Relaxed structures: Fm-3m LaS(100) on Fm-3m PbS(100)

1 cell of LaS(100) on 1 of PbS(100), with [01-1] along [011]; the film is strained by +1.3% and +1.3% in the plane and −0.3% along its normal. The learned potential PET-MAD placed the film on the substrate, for up to three pairs of terminations. DFT then relaxed up to 6 Å on each side of the interface, with the rest of the substrate held and the rest of the film rigid, and the same atoms of each slab alone.

The interface (4 La, 8 Pb and 12 S atoms), relaxed in r2SCAN+rVV10:
24
Lattice="4.2033 0 0 0 4.2033 0 0 0 46.08" pbc="T T F"
S 0.006 0.008 6.73
Pb 2.106 2.104 6.683
S 2.107 2.099 9.461
Pb 0.003 4.201 9.505
S 0 0 12.614
Pb 2.102 2.102 12.614
Pb 0 0 15.586
S 2.102 2.102 15.586
S 0 0 18.558
Pb 2.102 2.102 18.558
Pb 0 0 21.53
S 2.102 2.102 21.53
Pb 2.09 2.082 24.441
S 4.19 4.18 24.527
Pb 4.181 4.168 27.407
S 2.075 2.056 27.573
La 2.072 2.054 30.537
S 4.173 4.154 30.471
S 2.072 2.052 33.416
La 4.173 4.154 33.483
S 4.17 4.152 36.344
La 2.072 2.051 36.351
La 4.17 4.152 39.135
S 2.07 2.05 39.379

The strained slab of Fm-3m LaS(100) alone (4 La and 4 S atoms), relaxed in r2SCAN+rVV10:
8
Lattice="4.2033 0 0 0 4.2033 0 0 0 22.4" pbc="T T F"
S 4.165 4.151 6.717
La 2.064 2.049 6.975
La 4.166 4.149 9.747
S 2.065 2.048 9.756
S 4.165 4.147 12.648
La 2.067 2.046 12.654
La 4.164 4.147 15.438
S 2.064 2.045 15.682
